Relaxed surfaces of Mn5O8 (C2/m)

Miller indices refer to the conventional cell with roughly a = 10.3 Å, b = 5.7 Å, c = 4.9 Å, beta = 109.4°. A slab's termination, or an adsorbate's site, needn't be the most stable one. Unless it was free, the lattice is the bulk crystal's, which may come from another functional.

A (100) slab with H2O added as an adsorbate (2 H, 20 Mn and 33 O atoms), relaxed in r2SCAN+U with the first 16 atoms held:
55
Lattice="4.876 5.7313 0 -4.876 5.7313 0 0 0 23.4531" pbc="T T F"
Mn -0.003 2.868 6.398
Mn -0.006 8.599 6.403
O 1.867 2.867 6.917
O 1.865 8.599 6.919
O -0.876 1.276 7.006
O -0.877 4.459 7.005
O -0.877 7.003 7.003
O -0.877 10.194 7.003
O -3.281 5.733 7.055
O 1.595 5.733 7.055
Mn -2.426 4.273 8.014
Mn 2.45 4.273 8.013
Mn -4.867 5.734 8.047
Mn 0.009 5.732 8.047
Mn -2.425 7.193 8.013
Mn 2.45 7.193 8.014
O -1.756 2.867 9.042
O -1.657 5.733 9.045
O 3.219 5.733 9.045
O -1.751 8.599 9.037
O 0.895 1.315 9.096
O 0.894 4.421 9.101
O 0.892 7.044 9.098
O 0.894 10.153 9.097
Mn -0.026 2.87 10.194
Mn -0.02 8.598 10.19
Mn -3.151 5.729 10.777
Mn 1.71 5.728 10.767
O 0.791 1.56 11.841
O -1.521 2.877 11.932
O 0.808 4.179 11.889
O -1.391 5.715 11.897
O 3.431 5.728 11.932
O 0.826 7.289 11.871
O -1.523 8.59 11.904
O 0.797 9.903 11.852
Mn -0.751 1.395 12.941
Mn 1.7 2.845 12.905
Mn -0.75 7.129 12.934
Mn 1.692 8.614 12.926
Mn -0.745 10.052 12.947
Mn -0.761 4.334 12.961
O 0.112 2.845 13.933
O -2.304 7.273 13.9
O 0.098 8.594 13.905
O 2.587 4.098 13.98
O -2.324 4.187 13.959
O -0.169 5.735 14.049
O 4.727 5.722 14.014
O 2.594 7.35 13.977
Mn 1.718 5.729 14.485
Mn -3.181 5.734 14.767
H 0.484 2.055 15.546
O 1.028 1.55 16.198
H -3.069 7.844 16.29

A (100) slab with H2O added as an adsorbate (2 H, 20 Mn and 33 O atoms), relaxed in r2SCAN+U with the first 16 atoms held:
55
Lattice="4.876 5.7313 0 -4.876 5.7313 0 0 0 23.4531" pbc="T T F"
Mn -0.003 2.868 6.398
Mn -0.006 8.599 6.403
O 1.867 2.867 6.917
O 1.865 8.599 6.919
O -0.876 1.276 7.006
O -0.877 4.459 7.005
O -0.877 7.003 7.003
O -0.877 10.194 7.003
O -3.281 5.733 7.055
O 1.595 5.733 7.055
Mn -2.426 4.273 8.014
Mn 2.45 4.273 8.013
Mn -4.867 5.734 8.047
Mn 0.009 5.732 8.047
Mn -2.425 7.193 8.013
Mn 2.45 7.193 8.014
O -1.756 2.867 9.042
O -1.657 5.733 9.045
O 3.219 5.733 9.045
O -1.751 8.599 9.037
O 0.895 1.315 9.095
O 0.894 4.421 9.101
O 0.892 7.044 9.097
O 0.894 10.153 9.097
Mn -0.026 2.869 10.193
Mn -0.019 8.599 10.19
Mn -3.148 5.728 10.778
Mn 1.712 5.727 10.768
O 0.791 1.558 11.84
O -1.519 2.876 11.932
O 0.81 4.176 11.888
O -1.386 5.713 11.895
O 3.433 5.726 11.932
O 0.828 7.289 11.87
O -1.519 8.589 11.902
O 0.799 9.903 11.854
Mn -0.749 1.393 12.942
Mn 1.702 2.842 12.903
Mn -0.746 7.127 12.931
Mn 1.695 8.613 12.926
Mn -0.743 10.05 12.948
Mn -0.758 4.332 12.962
O 0.116 2.841 13.935
O -2.302 7.269 13.895
O 0.1 8.592 13.905
O 2.587 4.095 13.981
O -2.322 4.186 13.959
O -0.164 5.734 14.047
O 4.728 5.721 14.016
O 2.594 7.347 13.976
Mn 1.722 5.728 14.493
Mn -3.182 5.732 14.766
H 0.525 2.08 15.553
O 1.078 1.575 16.199
H -2.997 7.846 16.235

A (100) slab with NH3 added as an adsorbate (3 H, 20 Mn, 1 N and 32 O atoms), relaxed in r2SCAN+U with the first 16 atoms held:
56
Lattice="4.876 5.7313 0 -4.876 5.7313 0 0 0 23.4531" pbc="T T F"
Mn -0.003 2.868 6.398
Mn -0.006 8.599 6.403
O 1.867 2.867 6.917
O 1.865 8.599 6.919
O -0.876 1.276 7.006
O -0.877 4.459 7.005
O -0.877 7.003 7.003
O -0.877 10.194 7.003
O -3.281 5.733 7.055
O 1.595 5.733 7.055
Mn -2.426 4.273 8.014
Mn 2.45 4.273 8.013
Mn -4.867 5.734 8.047
Mn 0.009 5.732 8.047
Mn -2.425 7.193 8.013
Mn 2.45 7.193 8.014
O -1.756 2.867 9.042
O -1.657 5.733 9.044
O 3.219 5.733 9.046
O -1.751 8.6 9.037
O 0.895 1.315 9.096
O 0.894 4.42 9.101
O 0.892 7.045 9.099
O 0.894 10.153 9.097
Mn -0.026 2.87 10.193
Mn -0.02 8.598 10.192
Mn -3.152 5.73 10.779
Mn 1.714 5.732 10.763
O 0.788 1.565 11.837
O 0.797 9.899 11.849
O -1.521 2.877 11.931
O 0.812 4.189 11.892
O -1.393 5.721 11.895
O 3.425 5.732 11.945
O 0.827 7.281 11.885
O -1.521 8.591 11.904
Mn -0.742 1.401 12.949
Mn 1.699 2.847 12.906
Mn -0.758 7.132 12.936
Mn 1.694 8.615 12.928
Mn -0.74 10.052 12.95
Mn -0.763 4.335 12.958
O 0.115 2.851 13.929
O -2.317 7.274 13.899
O 0.1 8.594 13.909
O 2.597 4.09 13.984
O -2.327 4.189 13.953
O 4.739 5.722 14.013
O 2.605 7.363 13.992
O -0.19 5.737 14.057
Mn 1.709 5.729 14.399
Mn -3.167 5.735 14.786
H 0.591 2.065 15.696
N 1.031 1.398 16.346
H -3.11 7.63 16.831
H 0.331 1.117 17.023

A (100) slab with NH3 added as an adsorbate (3 H, 20 Mn, 1 N and 32 O atoms), relaxed in r2SCAN+U with the first 16 atoms held:
56
Lattice="4.876 5.7313 0 -4.876 5.7313 0 0 0 23.4531" pbc="T T F"
Mn -0.003 2.868 6.398
Mn -0.006 8.599 6.403
O 1.867 2.867 6.917
O 1.865 8.599 6.919
O -0.876 1.276 7.006
O -0.877 4.459 7.005
O -0.877 7.003 7.003
O -0.877 10.194 7.003
O -3.281 5.733 7.055
O 1.595 5.733 7.055
Mn -2.426 4.273 8.014
Mn 2.45 4.273 8.013
Mn -4.867 5.734 8.047
Mn 0.009 5.732 8.047
Mn -2.425 7.193 8.013
Mn 2.45 7.193 8.014
O -1.756 2.867 9.042
O -1.657 5.733 9.044
O 3.219 5.733 9.046
O -1.75 8.599 9.036
O 0.895 1.315 9.095
O 0.894 4.42 9.102
O 0.892 7.045 9.099
O 0.894 10.153 9.097
Mn -0.026 2.87 10.194
Mn -0.019 8.599 10.192
Mn -3.15 5.731 10.779
Mn 1.719 5.731 10.762
O 0.791 1.568 11.834
O 0.8 9.899 11.85
O -1.517 2.877 11.931
O 0.818 4.195 11.897
O -1.39 5.721 11.894
O 0.833 7.277 11.888
O -1.514 8.593 11.904
O 3.426 5.732 11.95
Mn 1.703 2.847 12.906
Mn -0.755 7.131 12.936
Mn 1.698 8.614 12.929
Mn -0.737 1.403 12.952
Mn -0.761 4.335 12.958
Mn -0.735 10.052 12.953
O 0.119 2.856 13.929
O -2.316 7.27 13.893
O 0.104 8.593 13.911
O 2.604 4.086 13.991
O -2.324 4.188 13.952
O 4.746 5.724 14.016
O 2.611 7.366 13.995
O -0.193 5.736 14.06
Mn 1.711 5.728 14.375
Mn -3.163 5.729 14.786
H 0.616 2.049 15.749
N 1.185 1.442 16.351
H -2.87 7.715 16.595
H 0.66 1.244 17.193

A (100) slab (20 Mn and 32 O atoms), relaxed in r2SCAN+U with the first 16 atoms held:
52
Lattice="4.876 5.7313 0 -4.876 5.7313 0 0 0 23.4531" pbc="T T F"
Mn -0.003 2.868 6.398
Mn -0.006 8.599 6.403
O 1.867 2.867 6.917
O 1.865 8.599 6.919
O -0.876 1.276 7.006
O -0.877 4.459 7.005
O -0.877 7.003 7.003
O -0.877 10.194 7.003
O -3.281 5.733 7.055
O 1.595 5.733 7.055
Mn -2.426 4.273 8.014
Mn 2.45 4.273 8.013
Mn -4.867 5.734 8.047
Mn 0.009 5.732 8.047
Mn -2.425 7.193 8.013
Mn 2.45 7.193 8.014
O -1.755 2.868 9.041
O -1.657 5.733 9.045
O 3.22 5.733 9.045
O -1.752 8.599 9.038
O 0.895 1.314 9.098
O 0.894 4.421 9.098
O 0.893 7.045 9.098
O 0.893 10.153 9.098
Mn -0.024 2.868 10.192
Mn -0.023 8.598 10.192
Mn -3.155 5.733 10.77
Mn 1.722 5.733 10.771
O 0.804 1.556 11.864
O -1.522 2.868 11.917
O 0.804 4.181 11.865
O -1.426 5.733 11.924
O 3.452 5.733 11.923
O 0.804 7.286 11.865
O -1.521 8.599 11.918
O 0.804 9.911 11.866
Mn -0.752 1.408 12.949
Mn 1.689 2.869 12.916
Mn -0.753 4.327 12.95
Mn 1.689 8.598 12.916
Mn -0.752 10.059 12.949
Mn -0.753 7.14 12.95
O 0.103 2.869 13.908
O 0.103 8.598 13.909
O -2.301 4.138 13.96
O 2.575 4.14 13.958
O -0.17 5.733 14.046
O 4.709 5.733 14.045
O -2.301 7.328 13.96
O 2.575 7.326 13.958
Mn -3.172 5.733 14.561
Mn 1.7 5.733 14.561
